Ag2CuAu3I8 (C2)

Ag2CuAu3I8 was built from AgCu2I4 (I-4; itself a constructed crystal) by replacing 75% of the Cu by Au in an ordered pattern.

Structure relaxed by r2SCAN in the program VASP. Also run on that structure: the hybrid HSE06 (VASP). Relaxed separately: PBEsol (Quantum ESPRESSO) and the machine-learned potential SevenNet-l3i5.

Computing times, on virtual CPUs of a shared AMD EPYC server
Method | k-points | One run
r2SCAN (VASP) | 4×4×4 | not given
r2SCAN (GPAW) | 4×4×4 | 5 min on 8 CPUs
PBEsol (Quantum ESPRESSO) | 4×4×4 | not given
OFR2 (VASP) | 4×4×4 | not given
HSE06 (VASP) | 4×4×4 | not given
SevenNet-l3i5 | n/a | under 1 s on 1 CPU
One run is the wall time to compute the 14-atom cell from scratch, at fixed geometry with those k-points, plus any analysis of its bands, orbitals and charges, which differs between methods. HSE06 (VASP) takes its exact exchange from every second k-point along each axis.

The formation energy's elemental references include the I2 molecule. HSE06 tends to make a metal's bands too wide and its moments too large, so a GGA is often nearer to measurement. The density of states is a broadened average over interpolated bands, and can be 20% or more from the value at the Fermi level itself.

{"space_group": "C2 (No. 5)", "abc_angstrom": [8.808, 12.408, 8.821], "angles": [90, 90.17, 90], "sites": [["Au", "2a", 0, 0.4989, 0], ["Cu", "2b", 0, 0.9996, 0.5], ["Au", "4c", 0.2495, 0.25, 0.257], ["Ag", "2a", 0, 0.0017, 0], ["Ag", "2b", 0, 0.4992, 0.5], ["I", "4c", 0.0189, 0.3646, 0.754], ["I", "4c", 0.0092, 0.8752, 0.2651], ["I", "4c", 0.244, 0.6366, 0.0127], ["I", "4c", 0.2355, 0.124, 0.5145]]}

Property | Method and value
Formation energy (eV/atom) | r2SCAN gives −0.248, PBEsol gives −0.230, SevenNet-l3i5 gives −0.223
Volume per atom (Å³) | r2SCAN gives 34.43, PBEsol gives 32.33, SevenNet-l3i5 gives 39.95
Density of states within 0.4 eV of E_F (states/eV per atom) | r2SCAN gives 0.69, HSE06 gives 0.55, PBEsol gives 0.63

It has no band gap in r2SCAN, and the states at the Fermi level are mainly I p and Au d. It has none in HSE06 either.

At 0 K, SevenNet-l3i5 finds a vibration that is very soft or unstable.